Relaxed crystal structures

GaAs2O6 (P63), relaxed in r2SCAN:
{"group": "P6_3", "cell": {"a": 8.4, "c": 7.549}, "sites": [["Ga", "2b", "1/3", "2/3", 0.053], ["Ga", "2b", "1/3", "2/3", 0.4421], ["As", "2a", 0, 0, 0.3798], ["As", "6c", 0.3751, 0.3274, 0.2476], ["O", "6c", 0.4094, 0.5446, 0.2471], ["O", "6c", 0.4437, 0.2687, 0.4313], ["O", "6c", 0.4445, 0.2737, 0.0619], ["O", "6c", 0.1398, 0.1972, 0.2436]]}

Ga2BAs3O12 (P63/m), relaxed in r2SCAN:
{"group": "P6_3/m", "cell": {"a": 8.186, "c": 7.492}, "sites": [["Ga", "4f", "1/3", "2/3", 0.0553], ["B", "2a", 0, 0, 0.25], ["As", "6h", 0.3641, 0.0515, 0.25], ["O", "6h", 0.0698, 0.1896, 0.25], ["O", "6h", 0.1312, 0.5375, 0.25], ["O", "12i", 0.1802, 0.7457, 0.5649]]}

GaAsO4 (P21/c), relaxed in r2SCAN:
{"group": "P2_1/n", "cell": {"a": 7.442, "b": 8.038, "c": 4.966, "beta": 104.96}, "sites": [["Ga", "4e", 0.1713, 0.4611, 0.765], ["As", "4e", 0.069, 0.1999, 0.22], ["O", "4e", 0.0173, 0.3731, 0.392], ["O", "4e", 0.1284, 0.2645, 0.9345], ["O", "4e", 0.2532, 0.1025, 0.422], ["O", "4e", 0.8852, 0.0725, 0.1476]]}

Ga5(As4O13)(AsO4)3 (P3), relaxed in r2SCAN:
{"group": "P3", "cell": {"a": 8.608, "c": 7.567}, "sites": [["Ga", "1b", "1/3", "2/3", 0.055], ["Ga", "1b", "1/3", "2/3", 0.4588], ["Ga", "1c", "2/3", "1/3", 0.533], ["Ga", "1c", "2/3", "1/3", 0.9128], ["Ga", "1a", 0, 0, 0.7241], ["As", "1a", 0, 0, 0.2718], ["As", "3d", 0.3885, 0.3394, 0.23], ["As", "3d", 0.6176, 0.6583, 0.7508], ["O", "1a", 0, 0, 0.484], ["O", "3d", 0.3911, 0.535, 0.2579], ["O", "3d", 0.4438, 0.2591, 0.4045], ["O", "3d", 0.4716, 0.3218, 0.0411], ["O", "3d", 0.1554, 0.1982, 0.1847], ["O", "3d", 0.5868, 0.4474, 0.7212], ["O", "3d", 0.5544, 0.7296, 0.5727], ["O", "3d", 0.53, 0.6762, 0.9399], ["O", "3d", 0.8401, 0.7761, 0.7851]]}

GaAsO4 (P2/c), relaxed in r2SCAN:
{"group": "P2/a", "cell": {"a": 8.709, "b": 4.935, "c": 11.332, "beta": 90.9}, "sites": [["Ga", "2e", 0.25, 0.9585, 0], ["As", "2f", 0.75, 0.4508, 0.5], ["As", "4g", 0.0257, 0.2821, 0.166], ["Ga", "4g", 0.5262, 0.776, 0.6655], ["O", "4g", 0.9549, 0.1286, 0.2866], ["O", "4g", 0.2001, 0.1648, 0.1287], ["O", "4g", 0.9072, 0.2619, 0.0479], ["O", "4g", 0.4531, 0.6103, 0.798], ["O", "4g", 0.7128, 0.6481, 0.6178], ["O", "4g", 0.3981, 0.7531, 0.5359]]}

GaAsO4 (P-1), relaxed in r2SCAN:
{"group": "P-1", "cell": {"a": 6.491, "b": 7.866, "c": 9.021, "alpha": 97.78, "beta": 104.58, "gamma": 101.65}, "sites": [["Ga", "2i", 0.7602, 0.6919, 0.4214], ["Ga", "2i", 0.4708, 0.8909, 0.2094], ["Ga", "2i", 0.9809, 0.2999, 0.0234], ["As", "2i", 0.0087, 1.0041, 0.2638], ["As", "2i", 0.1968, 0.5943, 0.3435], ["As", "2i", 0.5234, 0.2984, 0.1386], ["O", "2i", 0.6712, 0.4851, 0.2577], ["O", "2i", 0.2699, 0.421, 0.4074], ["O", "2i", 0.0663, 0.7026, 0.4451], ["O", "2i", 0.184, 0.0847, 0.4384], ["O", "2i", 0.4435, 0.7355, 0.3516], ["O", "2i", 0.7698, 0.8625, 0.2653], ["O", "2i", 0.5273, 0.1321, 0.2379], ["O", "2i", 0.1417, 0.8773, 0.1683], ["O", "2i", 0.3564, 0.732, 0.0126], ["O", "2i", 0.2713, 0.2959, 0.0372], ["O", "2i", 0.9247, 0.1472, 0.1599], ["O", "2i", 0.0539, 0.5325, 0.1475]]}

GaAsO4 (Pna21), relaxed in r2SCAN:
{"group": "Pna2_1", "cell": {"a": 10.211, "b": 7.837, "c": 5.087}, "sites": [["Ga", "4a", 0.1768, 0.0297, 0.25], ["As", "4a", 0.3949, 0.3059, 0.2523], ["O", "4a", 0.0566, 0.2003, 0.1882], ["O", "4a", 0.3359, 0.1159, 0.1569], ["O", "4a", 0.1756, -0.0266, 0.5994], ["O", "4a", 0.1366, 0.8324, 0.0755]]}

Ga2Mo3O12 (Pbcn), relaxed in r2SCAN:
{"group": "Pbcn", "cell": {"a": 12.714, "b": 9.2, "c": 9.274}, "sites": [["Ga", "8d", 0.3801, 0.2495, 0.4631], ["Mo", "4c", 0, 0.4769, 0.25], ["Mo", "8d", 0.3543, 0.4008, 0.1219], ["O", "8d", 0.1403, 0.0907, 0.097], ["O", "8d", 0.0585, 0.3688, 0.116], ["O", "8d", 0.2585, 0.3241, 0.0079], ["O", "8d", 0.4024, 0.089, 0.3268], ["O", "8d", 0.4773, 0.3243, 0.0812], ["O", "8d", 0.3245, 0.367, 0.3047]]}
